Relaxed structures: Pm-3m LuPd(111) on Fm-3m Pd(111)

1 cell of LuPd(111) on 3 of Pd(111), with [1-10] along [1-21]; the film is strained by −0.6% and −0.6% in the plane and +0.8% along its normal. The learned potential PET-MAD placed the film on the substrate, for up to three pairs of terminations. DFT then relaxed up to 6 Å on each side of the interface, with the rest of the substrate held and the rest of the film rigid, and the same atoms of each slab alone.

The interface (6 Lu and 24 Pd atoms), relaxed in r2SCAN+rVV10:
30
Lattice="0 4.7731 0 -4.1336 -2.3866 0 0 0 38.4" pbc="T T F"
Pd -4.131 0.795 7.352
Pd -1.375 0.795 7.352
Pd -2.753 3.182 7.352
Pd -4.133 -0.799 9.607
Pd -2.755 1.588 9.607
Pd -1.377 3.974 9.607
Pd -2.756 0 11.835
Pd 0 0 11.835
Pd -1.378 2.387 11.835
Pd -2.76 -1.587 14.071
Pd -1.384 0.8 14.069
Pd -0.004 3.189 14.071
Pd -1.389 -0.783 16.314
Pd -2.766 1.601 16.326
Pd -0.011 1.602 16.311
Pd -2.804 0.01 18.602
Pd -0.015 0.048 18.597
Pd -1.377 2.39 18.6
Pd -1.388 -0.773 20.717
Lu -2.766 1.611 20.864
Pd 0 1.613 22.294
Lu -1.377 -0.776 23.254
Pd -2.755 1.607 24.124
Lu -4.126 -0.768 25.163
Pd -1.372 -0.77 26.154
Lu -2.749 1.617 27.115
Pd -4.128 -0.768 28.248
Lu -1.373 -0.769 29.084
Pd -2.753 1.615 30.026
Lu -4.13 -0.769 31.055

The strained slab of Pm-3m LuPd(111) alone (6 Lu and 6 Pd atoms), relaxed in r2SCAN+rVV10:
12
Lattice="0 4.7731 0 -4.1336 -2.3866 0 0 0 24" pbc="T T F"
Pd -1.361 3.981 6.797
Lu -2.736 1.599 7.33
Pd -4.113 -0.786 8.438
Lu -1.354 -0.782 9.407
Pd -2.731 1.605 10.266
Lu -4.105 -0.774 11.317
Pd -1.353 -0.78 12.323
Lu -2.73 1.606 13.283
Pd -4.108 -0.779 14.416
Lu -1.354 -0.78 15.253
Pd -2.734 1.604 16.194
Lu -4.111 -0.78 17.224

The interface (6 Lu and 24 Pd atoms), relaxed in r2SCAN+rVV10:
30
Lattice="0 4.7731 0 -4.1336 -2.3866 0 0 0 38.4" pbc="T T F"
Pd -4.131 0.795 7.394
Pd -1.375 0.795 7.394
Pd -2.753 3.182 7.394
Pd -4.133 -0.799 9.649
Pd -2.755 1.588 9.649
Pd -1.377 3.974 9.649
Pd -2.756 0 11.877
Pd 0 0 11.877
Pd -1.378 2.387 11.877
Pd -2.748 -1.581 14.119
Pd -1.375 0.796 14.12
Pd -0.016 3.182 14.112
Pd -2.831 1.578 16.321
Pd -4.08 -0.808 16.363
Pd -1.377 -0.717 16.436
Pd -1.437 2.271 18.376
Pd -2.897 0.072 18.835
Pd -0.055 0.061 19.244
Lu -1.771 3.223 20.573
Pd -3.141 0.834 21.603
Lu -0.379 0.808 22.447
Pd -1.774 3.187 23.469
Lu -3.139 0.802 24.452
Pd -0.382 0.804 25.364
Lu -1.775 3.164 26.406
Pd -3.153 0.778 27.477
Lu -0.399 0.778 28.33
Pd -1.776 3.164 29.303
Lu -3.153 0.775 30.437
Pd -0.399 0.771 30.98

The strained slab of Pm-3m LuPd(111) alone (6 Lu and 6 Pd atoms), relaxed in r2SCAN+rVV10:
12
Lattice="0 4.7731 0 -4.1336 -2.3866 0 0 0 24" pbc="T T F"
Lu -1.762 3.17 6.8
Pd -3.141 0.781 7.81
Lu -0.381 0.787 8.728
Pd -1.763 3.167 9.598
Lu -3.126 0.805 10.682
Pd -0.362 0.817 11.614
Lu -1.749 3.187 12.64
Pd -3.127 0.801 13.712
Lu -0.373 0.801 14.564
Pd -1.75 3.187 15.538
Lu -3.127 0.798 16.672
Pd -0.373 0.794 17.215
